Relaxed surfaces of Ca2Zn6Al (R-3m)

Miller indices refer to the conventional cell with roughly a = 5.5 Å, c = 39.2 Å. A slab's termination, or an adsorbate's site, needn't be the most stable one. Unless it was free, the lattice is the bulk crystal's, which may come from another functional.

A (1 1 -2 12) slab (12 Al, 24 Ca and 72 Zn atoms), relaxed in r2SCAN+rVV10 with the first 41 atoms held:
108
Lattice="9.3724 0 0 3.1241 16.6477 0 0 0 26.9868" pbc="T T F"
Zn 5.47 8.388 11.245
Ca 3.124 10.43 11.219
Zn 10.157 8.38 11.253
Zn 7.81 2.577 11.622
Zn 9.372 10.901 11.622
Ca 6.248 11.372 12.025
Zn 3.902 13.414 11.999
Zn 8.588 13.421 11.99
Zn 3.118 7.505 12.277
Zn 4.686 15.879 12.32
Al 7.81 15.889 12.329
Ca 10.934 15.953 12.383
Zn 0.781 1.698 12.65
Zn 5.467 1.698 12.65
Ca 3.124 4.09 12.916
Al 6.248 4.153 12.97
Zn 9.372 4.164 12.979
Zn 10.941 12.538 13.022
Zn 5.47 6.622 13.309
Zn 10.157 6.629 13.301
Ca 7.81 8.671 13.275
Zn 3.124 0.818 13.678
Zn 4.686 9.142 13.678
Zn 3.902 11.662 14.046
Ca 10.934 9.613 14.081
Zn 8.588 11.655 14.055
Zn 7.804 5.746 14.333
Al 3.124 14.131 14.385
Zn 9.372 14.12 14.376
Ca 6.248 14.194 14.439
Zn 3.905 16.586 14.706
Zn 8.591 16.586 14.706
Ca 7.81 2.331 14.972
Al 1.562 2.395 15.026
Zn 4.686 2.405 15.035
Zn 6.255 10.779 15.078
Ca 3.124 6.912 15.331
Zn 5.47 4.87 15.356
Zn 10.157 4.863 15.365
Zn 9.372 7.383 15.733
Zn 10.934 15.707 15.733
Zn 9.154 14.669 7.616
Ca 6.131 15.146 7.638
Zn 5.51 0.434 7.942
Zn 7.902 5.805 7.904
Zn 0.708 0.427 8.008
Zn 1.743 2.697 8.13
Al 4.588 2.773 8.063
Ca 7.839 2.756 8.143
Zn 3.235 10.886 8.397
Zn 5.577 5.14 8.509
Zn 10.157 5.089 8.489
Ca 3.145 7.626 8.674
Al 6.351 7.667 8.748
Zn 10.957 16.159 8.773
Zn 9.372 7.595 8.907
Ca 7.815 12.086 8.855
Zn 5.453 10.03 9.238
Zn 10.278 10.018 9.209
Zn 3.155 4.387 9.444
Zn 4.749 12.632 9.583
Ca 10.993 13.193 9.724
Zn 3.958 15.215 9.875
Zn 8.56 15.218 9.973
Zn 7.835 9.27 10.194
Zn 6.305 1.013 10.313
Al 9.311 1.016 10.334
Ca 3.143 1.064 10.338
Zn 0.782 3.446 10.587
Zn 5.463 3.448 10.559
Zn 6.282 14.303 10.82
Al 1.59 5.918 10.854
Zn 4.676 5.945 10.869
Ca 7.812 5.852 10.961
Ca 6.236 7.838 16.105
Zn 8.544 9.92 16.065
Zn 3.897 9.975 16.107
Zn 4.704 12.406 16.405
Zn 3.085 3.957 16.545
Al 7.792 12.37 16.459
Ca 10.934 12.483 16.454
Zn 8.584 14.828 16.749
Zn 3.906 14.848 16.797
Ca 3.118 0.541 16.993
Al 6.267 0.602 16.999
Zn 9.342 0.633 16.953
Zn 10.901 9.064 17.19
Zn 0.783 3.106 17.538
Zn 5.451 3.053 17.473
Ca 7.737 5.079 17.603
Zn 4.627 5.638 17.779
Zn 6.243 13.95 17.826
Zn 3.902 8.34 18.124
Zn 8.472 8.281 18.131
Ca 1.587 6.201 18.344
Zn 9.417 10.776 18.428
Zn 7.837 2.09 18.462
Ca 6.194 10.694 18.63
Al 2.911 10.733 18.651
Zn 3.877 13.117 18.791
Zn 8.628 13.161 18.812
Zn 6.119 7.434 18.927
Ca 10.94 15.436 19.139
Zn 7.728 15.571 19.198
Zn 0.729 1.225 19.274
Al 4.809 15.504 19.293
Zn 5.677 1.187 19.38
Ca 3.283 3.006 19.614

A (10-14) slab (6 Al, 12 Ca and 36 Zn atoms), relaxed in r2SCAN+rVV10 with the first 18 atoms held:
54
Lattice="5.4111 0 0 0 14.109 0 0 0 26.8317" pbc="T T F"
Ca 2.706 7.191 11.712
Zn 0 3.256 11.913
Zn 2.706 10.367 11.878
Zn 1.353 1.038 12.137
Zn 4.058 1.038 12.137
Zn 0 5.817 12.397
Zn 2.706 12.929 12.362
Ca 0 8.994 12.563
Ca 2.706 3.861 13.356
Al 0 13.632 13.756
Zn 1.347 11.409 13.987
Zn 4.064 11.409 13.987
Zn 0 2.075 14.238
Zn 2.706 9.13 14.238
Zn 1.347 6.851 14.489
Zn 4.064 6.851 14.489
Al 0 4.627 14.72
Ca 2.706 0.29 15.12
Ca 0 4.953 7.253
Zn 0 8.308 7.835
Zn 2.706 1.311 7.861
Zn 1.257 13.281 8.022
Zn 4.154 13.281 8.022
Zn 2.706 3.806 8.178
Ca 2.706 7.006 8.182
Zn 0 10.94 8.228
Ca 0 1.816 9.156
Al 2.706 11.454 9.166
Zn 1.366 9.346 9.839
Zn 4.045 9.346 9.839
Zn 0 7.017 10.047
Zn 2.706 14.044 10.105
Zn 1.326 4.772 10.181
Zn 4.085 4.772 10.181
Al 2.706 2.546 10.5
Ca 0 12.312 10.911
Ca 0 9.287 15.953
Zn 2.706 5.301 16.107
Zn 0 12.433 16.076
Zn 1.355 3.097 16.362
Zn 4.056 3.097 16.362
Zn 0 0.885 16.576
Zn 2.706 7.845 16.56
Ca 2.706 11.094 16.944
Ca 0 5.931 17.579
Al 2.706 1.551 18.049
Zn 1.3 13.479 18.293
Zn 4.111 13.479 18.293
Zn 0 11.178 18.441
Zn 2.706 4.123 18.464
Zn 1.338 8.825 18.685
Zn 4.073 8.825 18.685
Al 2.706 6.612 18.982
Ca 0 2.453 19.274

A (11-23) slab (8 Al, 16 Ca and 48 Zn atoms), relaxed in r2SCAN+rVV10 with the first 25 atoms held:
72
Lattice="9.3724 0 0 -1.5621 12.9361 0 0 0 26.4931" pbc="T T F"
Zn 4.68 2.946 11.473
Ca 0 4.447 11.794
Zn 6.248 5.053 11.924
Zn 0.781 11.521 11.924
Zn 5.467 11.521 11.924
Ca 3.124 5.659 12.053
Zn 7.817 7.16 12.374
Zn 2.346 2.665 12.79
Zn 7.033 2.662 12.801
Al 0 9.21 12.813
Zn 6.248 9.197 12.81
Ca 3.124 9.291 12.83
Zn 7.81 11.239 13.247
Ca 4.686 0.25 13.663
Zn 1.562 0.344 13.683
Al 7.81 0.331 13.68
Zn 0.778 6.879 13.692
Zn 5.464 6.876 13.703
Zn -0.007 2.38 14.119
Ca 4.686 3.881 14.44
Zn 1.562 4.488 14.569
Zn 0.781 10.956 14.569
Zn 5.467 10.956 14.569
Ca 7.81 5.094 14.699
Zn 3.131 6.595 15.02
Zn 7.135 3.378 7.783
Al 8.258 1.124 8.226
Ca 4.903 1.168 8.392
Zn 5.404 7.873 8.617
Zn 1.568 1.267 8.702
Zn 0.135 3.424 8.843
Ca 4.602 4.966 8.816
Ca 7.925 6.17 9.067
Zn 0.823 11.936 9.296
Zn 5.547 12.117 9.393
Zn 1.574 5.52 9.466
Zn 3.021 7.626 9.642
Al 4.429 9.85 9.851
Zn 2.42 3.217 10.141
Ca 7.746 9.938 10.093
Zn 7.025 3.194 10.246
Zn 1.579 9.711 10.15
Zn 3.125 11.824 10.686
Al 3.11 0.899 11.007
Zn 0.744 7.452 11.024
Ca -0.039 0.823 11.121
Zn 5.51 7.421 11.075
Zn 6.239 0.901 11.151
Zn 2.299 2.129 15.421
Zn 1.557 8.648 15.403
Ca 7.846 8.674 15.366
Zn 7.069 2.08 15.463
Al 4.711 8.641 15.505
Zn 3.137 10.635 15.893
Zn 0.806 6.323 16.272
Ca -1.507 12.674 16.321
Zn 4.618 12.76 16.298
Zn 5.4 6.296 16.353
Al 1.777 12.634 16.558
Zn 4.786 1.904 16.831
Zn 6.25 3.981 17.02
Zn 0.62 10.382 17.142
Zn 5.43 10.544 17.204
Ca -0.102 3.329 17.434
Ca 3.247 4.533 17.692
Zn 7.68 6.011 17.685
Zn 6.217 8.153 17.836
Zn 2.423 1.641 17.875
Ca 2.952 8.317 18.131
Zn 7.66 10.231 18.079
Al -0.286 8.162 18.272
Zn 0.747 5.945 18.75

A (11-26) slab (10 Al, 20 Ca and 60 Zn atoms), relaxed in r2SCAN+rVV10 with the first 34 atoms held:
90
Lattice="9.3724 0 0 3.1241 13.7587 0 0 0 27.4577" pbc="T T F"
Ca 7.81 5.321 11.485
Zn 2.346 2.236 11.643
Zn 7.033 2.24 11.632
Ca 3.124 13.461 12.024
Zn 3.131 6.732 12.089
Al 6.248 13.538 12.057
Zn 9.372 13.55 12.063
Zn 5.467 11.099 12.485
Zn 10.153 11.099 12.485
Zn 4.68 1.706 12.881
Zn 10.934 8.647 12.908
Al 4.686 8.659 12.913
Ca 7.81 8.736 12.946
Zn 5.464 6.203 13.327
Zn 10.15 6.198 13.338
Ca 9.372 3.117 13.485
Zn 6.248 3.687 13.729
Zn 3.124 10.567 13.729
Ca 3.124 4.257 13.973
Zn 2.346 1.176 14.12
Zn 7.033 1.172 14.13
Ca 7.81 12.397 14.512
Al 10.934 12.474 14.545
Zn 7.817 5.668 14.576
Zn 4.686 12.486 14.55
Zn 5.467 10.035 14.973
Zn 10.153 10.035 14.973
Zn 9.366 0.642 15.369
Zn 6.248 7.583 15.395
Al 9.372 7.595 15.4
Ca 3.124 7.672 15.433
Zn 5.464 5.134 15.825
Zn 10.15 5.138 15.815
Ca 4.686 2.053 15.973
Zn 10.247 12.778 7.707
Ca 7.934 10.656 7.873
Al 4.642 10.438 8.025
Zn 11.201 10.46 7.951
Zn 4.72 3.834 8.192
Ca 9.297 5.229 8.271
Zn 5.811 8.252 8.305
Zn 10.102 8.261 8.376
Ca 3.247 6.665 8.614
Zn 6.255 5.803 8.844
Zn 3.261 12.492 8.89
Al 8.054 0.891 9.235
Zn 2.426 3.241 9.164
Zn 6.991 3.277 9.25
Ca 4.783 0.786 9.432
Zn 1.524 0.806 9.59
Zn 7.899 7.744 9.563
Zn 5.553 12.15 9.869
Zn 10.233 12.15 10.145
Zn 9.401 2.822 10.34
Zn 6.264 9.698 10.447
Al 9.383 9.698 10.439
Ca 3.108 9.801 10.608
Zn 10.238 7.217 10.781
Zn 5.446 7.271 10.852
Ca 4.652 4.229 11.013
Zn 1.573 4.764 11.174
Zn 7.798 11.649 11.163
Zn 1.576 2.595 16.296
Zn 7.749 9.47 16.29
Ca 7.852 3.148 16.441
Zn 7.081 0.111 16.597
Zn 2.282 0.131 16.703
Ca 3.071 11.352 16.856
Zn 9.315 11.447 16.961
Zn 3.126 4.557 17.106
Al 6.211 11.421 17.057
Zn 10.195 9.075 17.34
Zn 5.496 8.923 17.544
Zn 7.796 13.372 17.913
Ca 7.878 6.566 18.022
Zn 1.724 6.501 18.088
Al 4.586 6.512 18.063
Zn 5.552 4.121 18.234
Zn 10.102 4.106 18.288
Zn 3.171 8.649 18.548
Zn 6.29 1.543 18.618
Ca 9.338 0.76 18.843
Zn 9.978 12.811 19.056
Ca 3.265 2.174 19.209
Zn 5.631 12.927 19.16
Zn 7.794 3.542 19.274
Zn 4.558 10.701 19.276
Ca 7.87 10.425 19.525
Al 11.141 10.62 19.628
Zn 10.179 8.232 19.698

A (01-18) slab (8 Al, 16 Ca and 48 Zn atoms), relaxed in r2SCAN+rVV10 with the first 26 atoms held:
72
Lattice="5.4111 0 0 0 17.7816 0 0 0 28.0877" pbc="T T F"
Al 2.706 0.378 11.746
Ca 0 7.136 11.835
Zn 2.706 2.962 12.112
Zn 0 11.905 12.155
Zn 2.706 5.597 12.511
Zn 0 14.488 12.511
Zn 2.706 8.233 12.909
Zn 0 17.071 12.867
Ca 0 4.059 13.186
Al 2.706 10.817 13.275
Zn 1.358 1.322 13.772
Zn 4.053 1.322 13.772
Ca 2.706 15.905 13.91
Zn 1.353 12.842 14.178
Zn 4.058 12.842 14.178
Ca 0 9.778 14.445
Zn 1.347 6.579 14.583
Zn 4.064 6.579 14.583
Al 0 14.866 15.08
Ca 2.706 3.843 15.169
Zn 0 17.45 15.446
Zn 2.706 8.612 15.488
Zn 0 2.304 15.844
Zn 2.706 11.195 15.844
Zn 0 4.939 16.243
Zn 2.706 13.778 16.201
Zn 1.251 1.49 7.752
Zn 4.16 1.49 7.752
Ca 0 16.343 7.782
Zn 1.396 13.174 8.01
Zn 4.015 13.174 8.01
Ca 2.706 10.431 8.211
Al 0 3.749 8.36
Zn 0 6.241 8.893
Zn 2.706 15.175 8.864
Zn 2.706 17.712 9.102
Zn 0 8.819 9.281
Zn 2.706 2.703 9.448
Zn 0 11.471 9.474
Ca 2.706 7.288 9.72
Al 0 14.099 9.963
Zn 1.356 4.6 10.486
Zn 4.055 4.6 10.486
Ca 0 1.455 10.646
Zn 1.351 16.127 10.864
Zn 4.06 16.127 10.864
Ca 2.706 13.038 11.145
Zn 1.395 9.881 11.172
Zn 4.016 9.881 11.172
Ca 2.706 0.751 16.519
Al 0 7.513 16.601
Ca 0 12.616 17.229
Zn 1.311 15.788 17.187
Zn 4.1 15.788 17.187
Zn 1.361 9.535 17.493
Zn 4.05 9.535 17.493
Ca 2.706 6.468 17.762
Zn 1.304 3.346 17.868
Zn 4.107 3.346 17.868
Al 2.706 11.575 18.379
Ca 0 0.61 18.63
Zn 2.706 14.189 18.889
Zn 0 5.363 18.984
Zn 2.706 16.846 19.075
Zn 0 7.904 19.185
Zn 2.706 1.662 19.448
Zn 0 10.401 19.553
Al 2.706 4.193 19.837
Ca 0 15.219 20.13
Zn 1.305 12.458 20.332
Zn 4.106 12.458 20.332
Ca 2.706 9.269 20.464
